Relaxed surfaces of RbGa4Co14Fe12 (P3m1)

Miller indices refer to the conventional cell with roughly a = 4.0 Å, c = 29.5 Å. A slab's termination, or an adsorbate's site, needn't be the most stable one. Unless it was free, the lattice is the bulk crystal's, which may come from another functional.

A (0001) slab (28 Co, 24 Fe, 8 Ga and 2 Rb atoms, net moment 119.8 μB), relaxed in r2SCAN with the first 52 atoms held:
62
Lattice="4.022 0 0 0 6.9663 0 0 0 45.534" pbc="T T F"
Ga 2.011 1.161 12.475
Ga 0 4.644 12.475
Co 0 0 13.354
Co 2.011 3.483 13.354
Fe 0 2.322 14.078
Fe 2.011 5.805 14.078
Co 2.011 1.161 14.985
Co 0 4.644 14.985
Fe 0 0 15.75
Fe 2.011 3.483 15.75
Co 0 2.322 16.575
Co 2.011 5.805 16.575
Fe 2.011 1.161 17.388
Fe 0 4.644 17.388
Co 0 0 18.212
Co 2.011 3.483 18.212
Fe 0 2.322 19.022
Fe 2.011 5.805 19.022
Co 2.011 1.161 19.844
Co 0 4.644 19.844
Fe 0 0 20.661
Fe 2.011 3.483 20.661
Co 0 2.322 21.479
Co 2.011 5.805 21.479
Fe 2.011 1.161 22.295
Fe 0 4.644 22.295
Co 0 0 23.115
Co 2.011 3.483 23.115
Fe 0 2.322 23.931
Fe 2.011 5.805 23.931
Co 2.011 1.161 24.749
Co 0 4.644 24.749
Fe 0 0 25.569
Fe 2.011 3.483 25.569
Co 0 2.322 26.384
Co 2.011 5.805 26.384
Fe 2.011 1.161 27.205
Fe 0 4.644 27.205
Co 0 0 28.019
Co 2.011 3.483 28.019
Fe 0 2.322 28.839
Fe 2.011 5.805 28.839
Co 2.011 1.161 29.661
Co 0 4.644 29.661
Fe 0 0 30.478
Fe 2.011 3.483 30.478
Co 0 2.322 31.249
Co 2.011 5.805 31.249
Fe 2.011 1.161 32.149
Fe 0 4.644 32.149
Co 0 0 32.875
Co 2.011 3.483 32.875
Rb 2.011 5.916 8.188
Ga 0 0.036 10.804
Ga 2.011 3.452 10.768
Co 0 2.342 11.66
Co 2.011 5.787 11.659
Ga 0 2.346 33.724
Ga 2.011 5.784 33.721
Ga 2.011 1.122 34.832
Ga 0 4.696 34.947
Rb 0 2.196 37.366

A (10-10) slab (42 Co, 36 Fe, 12 Ga and 3 Rb atoms, net moment 179.4 μB), relaxed in r2SCAN with the first 31 atoms held:
93
Lattice="4.022 0 0 0 29.634 0 0 0 25.1884" pbc="T T F"
Ga 2.011 2.889 11.433
Co 2.011 5.458 11.433
Fe 2.011 7.853 11.433
Co 2.011 10.315 11.433
Fe 2.011 12.764 11.433
Co 2.011 15.218 11.433
Fe 2.011 17.672 11.433
Co 2.011 20.122 11.433
Fe 2.011 22.581 11.433
Co 2.011 24.978 11.433
Rb 0 0.053 12.594
Co 0 3.766 12.594
Fe 0 6.181 12.594
Co 0 8.679 12.594
Fe 0 11.125 12.594
Co 0 13.582 12.594
Fe 0 16.035 12.594
Co 0 18.487 12.594
Fe 0 20.942 12.594
Co 0 23.352 12.594
Ga 0 25.821 12.594
Ga 2.011 4.578 13.755
Co 2.011 7.088 13.755
Fe 2.011 9.491 13.755
Co 2.011 11.947 13.755
Fe 2.011 14.398 13.755
Co 2.011 16.852 13.755
Fe 2.011 19.308 13.755
Co 2.011 21.765 13.755
Fe 2.011 24.252 13.755
Ga 2.011 26.962 13.755
Fe 0 7.766 8.042
Fe 0 22.462 8.037
Co 0 5.348 8.097
Co 0 10.276 8.105
Fe 0 12.686 8.054
Co 0 15.173 8.11
Fe 0 17.575 8.051
Co 0 20.038 8.115
Co 0 24.748 8.074
Ga 0 2.813 8.35
Rb 2.011 29.417 8.362
Co 2.011 3.937 8.963
Fe 2.011 11.142 9.048
Fe 2.011 16.047 9.048
Ga 2.011 25.774 8.991
Fe 2.011 6.268 9.116
Co 2.011 8.682 9.099
Co 2.011 13.575 9.114
Co 2.011 18.48 9.111
Fe 2.011 20.939 9.058
Co 2.011 23.323 9.117
Ga 0 26.947 10.194
Co 0 7.098 10.291
Fe 0 9.503 10.277
Co 0 11.947 10.293
Fe 0 14.401 10.278
Co 0 16.847 10.293
Fe 0 19.299 10.285
Co 0 21.74 10.301
Fe 0 24.215 10.289
Ga 0 4.575 10.353
Ga 0 2.939 14.948
Co 0 5.496 14.858
Fe 0 7.875 14.904
Co 0 10.319 14.897
Fe 0 12.759 14.907
Co 0 15.211 14.894
Fe 0 17.656 14.907
Co 0 20.104 14.895
Fe 0 22.544 14.887
Co 0 24.967 14.93
Ga 0 27.419 15.701
Co 2.011 3.826 16.071
Fe 2.011 6.201 16.105
Co 2.011 8.679 16.085
Fe 2.011 11.106 16.142
Co 2.011 13.576 16.075
Fe 2.011 16.009 16.141
Co 2.011 18.477 16.078
Fe 2.011 20.9 16.135
Co 2.011 23.321 16.079
Ga 2.011 25.746 16.326
Rb 2.011 0.444 16.974
Co 0 7.152 17.086
Fe 0 9.581 17.145
Co 0 11.989 17.075
Fe 0 14.473 17.134
Co 0 16.876 17.073
Fe 0 19.359 17.135
Co 0 21.784 17.063
Fe 0 24.197 17.102
Ga 0 4.71 17.198

A (10-11) slab (42 Co, 36 Fe, 12 Ga and 3 Rb atoms, net moment 178.3 μB), relaxed in r2SCAN with the first 38 atoms held:
93
Lattice="4.022 0 0 2.011 29.838 0 0 0 27.6047" pbc="T T F"
Co 2.011 6.362 11.702
Co 4.022 17.819 11.88
Fe 2.011 8.749 11.983
Fe 4.022 20.256 12.166
Co 2.011 11.188 12.27
Ga 4.022 2.056 12.365
Co 4.022 22.65 12.448
Fe 2.011 13.622 12.556
Co 4.022 4.607 12.665
Ga 4.022 25.102 12.736
Co 2.011 16.059 12.842
Fe 4.022 6.986 12.945
Fe 2.011 18.499 13.129
Co 4.022 9.432 13.232
Rb 4.022 28.942 13.187
Co 2.011 20.938 13.416
Fe 4.022 11.863 13.518
Co 2.011 2.792 13.621
Fe 2.011 23.409 13.706
Co 4.022 14.301 13.805
Fe 2.011 5.19 13.903
Ga 2.011 26.1 14.022
Fe 4.022 16.738 14.091
Co 2.011 7.671 14.194
Co 4.022 19.171 14.377
Fe 2.011 10.1 14.48
Fe 4.022 21.614 14.664
Co 2.011 12.54 14.767
Ga 4.022 3.463 14.869
Co 4.022 23.994 14.944
Fe 2.011 14.976 15.053
Co 4.022 5.955 15.162
Co 2.011 17.412 15.339
Fe 4.022 8.342 15.442
Fe 2.011 19.85 15.626
Co 4.022 10.781 15.729
Ga 2.011 1.649 15.825
Co 2.011 22.244 15.907
Ga 4.022 4.309 8.076
Co 4.022 6.73 8.373
Fe 4.022 9.1 8.627
Ga 2.011 2.512 8.955
Co 4.022 11.559 8.974
Co 2.011 5.044 9.219
Fe 4.022 13.948 9.194
Rb 2.011 29.225 9.158
Fe 2.011 7.431 9.448
Co 4.022 16.408 9.535
Fe 4.022 18.811 9.744
Co 2.011 9.841 9.774
Fe 2.011 12.303 10
Co 4.022 21.259 10.096
Co 4.022 3.151 10.18
Co 2.011 14.712 10.348
Fe 4.022 23.683 10.318
Ga 4.022 26.187 10.383
Fe 4.022 5.616 10.465
Fe 2.011 17.171 10.566
Co 4.022 8.081 10.755
Co 2.011 19.578 10.909
Fe 4.022 10.517 11.032
Fe 2.011 22.027 11.142
Co 4.022 12.95 11.331
Ga 2.011 3.894 11.412
Co 2.011 24.378 11.383
Fe 4.022 15.39 11.601
Fe 4.022 13.204 16.008
Co 2.011 4.181 16.146
Co 4.022 15.643 16.277
Ga 2.011 24.68 16.253
Fe 2.011 6.553 16.461
Fe 4.022 18.073 16.574
Co 2.011 9.014 16.696
Co 4.022 20.509 16.85
Co 4.022 2.568 17.016
Fe 2.011 11.421 17.046
Fe 4.022 22.962 17.151
Fe 4.022 4.85 17.284
Co 2.011 13.883 17.262
Rb 2.011 28.621 17.406
Co 4.022 7.325 17.512
Ga 4.022 25.72 17.504
Fe 2.011 16.289 17.605
Co 2.011 18.736 17.828
Fe 4.022 9.779 17.861
Co 4.022 12.18 18.073
Fe 2.011 21.141 18.169
Fe 4.022 14.64 18.413
Co 2.011 23.484 18.443
Co 4.022 17.029 18.636
Fe 4.022 19.481 18.974
Co 4.022 21.841 19.238
Ga 4.022 24.232 19.585

A (01-11) slab (42 Co, 36 Fe, 12 Ga and 3 Rb atoms, net moment 179.8 μB), relaxed in r2SCAN with the first 35 atoms held:
93
Lattice="4.022 0 0 -2.011 29.838 0 0 0 26.1658" pbc="T T F"
Fe 0 16.467 11.216
Co 2.011 5.827 11.297
Fe 2.011 24.764 11.409
Co 0 14.031 11.502
Ga 2.011 3.275 11.597
Co 2.011 22.294 11.7
Fe 0 11.591 11.789
Fe 2.011 19.854 11.986
Co 0 9.161 12.074
Co 2.011 17.415 12.273
Fe 0 6.681 12.366
Co 0 25.621 12.478
Co 0 4.282 12.648
Fe 2.011 14.977 12.56
Co 2.011 12.543 12.846
Fe 0 23.24 12.758
Co 0 20.798 13.045
Rb 0 0.595 13.081
Fe 2.011 10.104 13.132
Fe 0 18.365 13.331
Co 2.011 7.717 13.413
Ga 2.011 26.593 13.532
Co 0 15.928 13.617
Ga 2.011 5.225 13.706
Co 2.011 24.141 13.821
Fe 0 13.49 13.904
Fe 2.011 21.747 14.102
Co 0 11.058 14.189
Co 2.011 19.309 14.389
Fe 0 8.613 14.477
Ga 0 27.862 14.552
Fe 2.011 16.874 14.675
Co 0 6.233 14.756
Fe 0 25.171 14.869
Co 2.011 14.438 14.961
Fe 0 24.211 8.089
Co 2.011 13.669 8.208
Ga 0 3.149 8.334
Fe 2.011 11.168 8.435
Co 0 21.851 8.419
Fe 0 19.376 8.628
Co 2.011 8.752 8.775
Co 0 16.952 8.948
Rb 2.011 0.026 8.957
Fe 2.011 6.243 9.002
Co 2.011 25.143 9.063
Fe 0 14.546 9.192
Fe 2.011 22.806 9.243
Co 2.011 3.881 9.3
Co 0 12.136 9.396
Fe 0 9.735 9.605
Co 2.011 20.367 9.584
Fe 2.011 17.954 9.818
Co 0 7.372 9.937
Ga 0 26.193 9.954
Ga 0 4.942 10.182
Co 2.011 15.538 10.16
Fe 2.011 13.098 10.435
Co 0 23.726 10.393
Co 2.011 10.664 10.747
Fe 0 21.332 10.66
Co 0 18.903 10.943
Fe 2.011 8.232 11.03
Ga 2.011 27.444 10.974
Ga 0 3.728 15.087
Co 0 22.686 15.142
Fe 2.011 12.003 15.234
Fe 0 20.235 15.443
Co 2.011 9.573 15.519
Co 0 17.803 15.706
Fe 2.011 7.121 15.779
Co 2.011 25.976 15.998
Co 2.011 4.777 16.115
Fe 0 15.337 16.111
Co 0 12.93 16.323
Fe 2.011 23.586 16.279
Ga 2.011 28.522 16.428
Co 2.011 21.179 16.504
Fe 0 10.49 16.647
Fe 2.011 18.75 16.833
Co 0 8.103 16.888
Co 2.011 16.362 16.971
Co 0 24.519 17.121
Ga 0 26.932 17.112
Ga 0 5.577 17.257
Fe 2.011 13.994 17.292
Rb 2.011 1.506 17.383
Co 2.011 11.507 17.468
Fe 0 22.154 17.452
Co 0 19.655 17.692
Fe 2.011 9.105 17.843
Co 2.011 6.673 18.029
Fe 0 17.222 17.982

A (01-12) slab (56 Co, 48 Fe, 16 Ga and 4 Rb atoms, net moment 240.1 μB), relaxed in r2SCAN with the first 80 atoms held:
124
Lattice="4.022 0 0 0 30.4418 0 0 0 33.001" pbc="T T F"
Fe 2.011 11.096 12.25
Ga 0 26.199 12.278
Co 0 5.313 12.417
Co 2.011 20.385 12.452
Fe 0 14.547 12.632
Co 2.011 8.714 12.81
Co 0 23.795 12.843
Ga 0 2.812 13.005
Fe 2.011 18 13.013
Ga 2.011 27.575 13.147
Co 0 12.162 13.193
Fe 2.011 6.283 13.382
Fe 0 21.449 13.395
Co 2.011 15.612 13.574
Fe 0 9.771 13.754
Fe 2.011 24.937 13.767
Co 2.011 3.932 13.934
Co 0 19.059 13.956
Fe 2.011 13.222 14.136
Co 0 7.431 14.305
Co 2.011 22.516 14.337
Fe 0 16.672 14.518
Co 2.011 10.839 14.696
Co 0 25.91 14.731
Rb 2.011 0.317 14.784
Ga 0 4.988 14.879
Fe 2.011 20.124 14.899
Co 0 14.284 15.079
Fe 2.011 8.442 15.26
Fe 0 23.576 15.28
Co 2.011 17.734 15.461
Fe 0 11.893 15.641
Ga 2.011 26.996 15.669
Co 2.011 6.11 15.808
Co 0 21.182 15.843
Fe 2.011 15.344 16.022
Co 0 9.511 16.201
Co 2.011 24.592 16.234
Ga 2.011 3.609 16.396
Fe 0 18.797 16.403
Ga 0 28.372 16.538
Co 2.011 12.959 16.583
Fe 0 7.08 16.772
Fe 2.011 22.246 16.785
Co 0 16.409 16.965
Fe 2.011 10.568 17.145
Fe 0 25.734 17.158
Co 0 4.729 17.325
Co 2.011 19.856 17.347
Fe 0 14.019 17.527
Co 2.011 8.228 17.695
Co 0 23.313 17.727
Fe 2.011 17.469 17.908
Co 0 11.636 18.087
Co 2.011 26.707 18.122
Rb 0 1.115 18.175
Ga 2.011 5.785 18.27
Fe 0 20.922 18.289
Co 2.011 15.081 18.47
Fe 0 9.239 18.65
Fe 2.011 24.373 18.671
Co 0 18.531 18.851
Fe 2.011 12.69 19.032
Ga 0 27.793 19.06
Co 0 6.907 19.199
Co 2.011 21.979 19.233
Fe 0 16.141 19.413
Co 2.011 10.308 19.592
Co 0 25.389 19.625
Ga 0 4.406 19.786
Fe 2.011 19.594 19.794
Ga 2.011 29.169 19.929
Co 0 13.756 19.974
Fe 2.011 7.877 20.163
Fe 0 23.043 20.176
Co 2.011 17.206 20.356
Fe 0 11.365 20.536
Fe 2.011 26.531 20.549
Co 2.011 5.526 20.716
Co 0 20.653 20.738
Co 0 24.182 8.093
Fe 0 21.832 8.602
Ga 2.011 25.342 8.775
Co 0 19.539 9.248
Co 2.011 22.967 9.438
Ga 0 26.645 9.664
Fe 0 17.128 9.75
Fe 2.011 20.625 9.943
Co 0 14.807 10.349
Fe 0 24.075 10.407
Co 2.011 18.246 10.569
Fe 0 12.376 10.86
Co 0 21.694 10.966
Rb 0 29.817 11.019
Fe 2.011 15.865 11.064
Co 2.011 25.091 11.336
Co 0 10.05 11.475
Fe 0 19.314 11.525
Co 2.011 13.471 11.695
Fe 2.011 22.762 11.88
Fe 0 7.621 11.979
Co 0 16.934 12.095
Fe 2.011 14.818 20.911
Co 2.011 24.139 20.95
Co 0 9.032 21.081
Fe 0 18.269 21.372
Co 2.011 12.438 21.456
Fe 2.011 21.766 21.565
Ga 0 6.591 21.668
Co 0 15.881 21.862
Rb 2.011 2.052 21.955
Fe 2.011 10.063 22.025
Co 2.011 19.331 22.079
Co 2.011 7.744 22.522
Fe 0 13.491 22.488
Fe 2.011 16.998 22.689
Co 0 11.112 22.987
Ga 2.011 5.303 23.215
Co 2.011 14.565 23.193
Fe 0 8.704 23.575
Fe 2.011 12.237 23.809
Co 0 6.382 24.104
Co 2.011 9.863 24.312
Ga 2.011 7.517 24.987

A (10-12) slab (56 Co, 48 Fe, 16 Ga and 4 Rb atoms, net moment 239 μB), relaxed in r2SCAN with the first 81 atoms held:
124
Lattice="4.022 0 0 0 30.4418 0 0 0 33.1939" pbc="T T F"
Co 0 12.159 12.271
Fe 2.011 7.911 12.465
Fe 0 23.077 12.452
Co 2.011 18.791 12.637
Rb 2.011 28.634 12.566
Co 0 3.719 12.672
Fe 0 14.546 12.832
Co 2.011 10.302 13.027
Ga 0 25.715 13.072
Fe 0 6.05 13.22
Fe 2.011 21.185 13.2
Co 2.011 1.806 13.415
Co 0 16.934 13.393
Fe 2.011 12.687 13.588
Co 2.011 23.518 13.749
Co 0 8.447 13.784
Fe 2.011 4.158 13.968
Fe 0 19.323 13.955
Co 2.011 15.077 14.15
Fe 0 10.831 14.344
Co 2.011 6.588 14.54
Co 0 21.67 14.507
Ga 0 2.331 14.731
Fe 2.011 17.468 14.712
Co 0 13.22 14.906
Fe 2.011 8.97 15.099
Ga 0 24.073 15.072
Co 0 4.774 15.306
Co 2.011 19.859 15.274
Ga 2.011 0.421 15.475
Fe 0 15.609 15.467
Co 2.011 11.362 15.662
Fe 2.011 22.28 15.843
Fe 0 7.114 15.856
Co 0 17.994 16.028
Rb 0 27.837 15.956
Co 2.011 2.921 16.063
Fe 2.011 13.749 16.223
Co 0 9.505 16.418
Ga 2.011 24.918 16.463
Fe 2.011 5.253 16.611
Fe 0 20.388 16.591
Co 0 1.009 16.806
Co 2.011 16.137 16.784
Fe 0 11.89 16.979
Co 0 22.721 17.139
Co 2.011 7.65 17.175
Fe 2.011 18.526 17.346
Fe 0 3.36 17.359
Co 0 14.28 17.54
Fe 2.011 10.034 17.735
Co 0 5.791 17.93
Co 2.011 20.873 17.897
Ga 2.011 1.534 18.122
Fe 0 16.67 18.102
Co 2.011 12.423 18.297
Fe 0 8.173 18.49
Ga 2.011 23.276 18.462
Co 2.011 3.977 18.696
Co 0 19.062 18.664
Fe 2.011 14.812 18.858
Ga 0 30.065 18.866
Co 0 10.565 19.052
Fe 2.011 6.317 19.246
Fe 0 21.483 19.234
Rb 2.011 27.04 19.347
Co 2.011 17.197 19.419
Co 0 2.124 19.454
Fe 0 12.952 19.614
Co 2.011 8.707 19.808
Ga 0 24.121 19.854
Fe 0 4.456 20.002
Fe 2.011 19.591 19.982
Co 2.011 0.212 20.197
Co 0 15.34 20.175
Fe 2.011 11.093 20.369
Co 2.011 21.924 20.53
Co 0 6.853 20.565
Fe 2.011 2.563 20.75
Fe 0 17.729 20.737
Co 2.011 13.482 20.931
Ga 0 3.937 8.037
Co 0 6.304 8.644
Ga 2.011 2.121 8.787
Fe 0 8.646 9.161
Co 2.011 4.61 9.274
Fe 2.011 6.913 9.808
Co 0 11.045 9.787
Co 0 2.592 10.029
Fe 0 13.401 10.278
Co 2.011 9.255 10.391
Fe 0 4.98 10.598
Fe 2.011 11.672 10.888
Co 0 15.811 10.906
Co 0 7.398 11.168
Ga 2.011 3.173 11.339
Fe 0 18.185 11.397
Co 2.011 14.024 11.514
Fe 0 9.783 11.717
Co 2.011 5.588 11.921
Fe 2.011 16.441 12.014
Co 0 20.609 12.045
Ga 0 1.221 12.1
Co 2.011 5.052 21.17
Fe 0 9.198 21.189
Co 0 20.059 21.278
Fe 2.011 15.854 21.482
Co 0 11.617 21.688
Fe 2.011 7.459 21.805
Ga 0 22.433 21.903
Co 2.011 18.239 22.027
Co 2.011 9.83 22.294
Fe 0 13.966 22.309
Fe 2.011 20.63 22.61
Co 0 16.372 22.801
Fe 2.011 12.234 22.921
Ga 2.011 23.241 23.303
Rb 0 25.94 23.271
Co 2.011 14.587 23.415
Fe 0 18.72 23.415
Fe 2.011 16.977 24.022
Co 0 21.028 23.957
Co 2.011 19.28 24.552
Ga 2.011 21.585 25.226
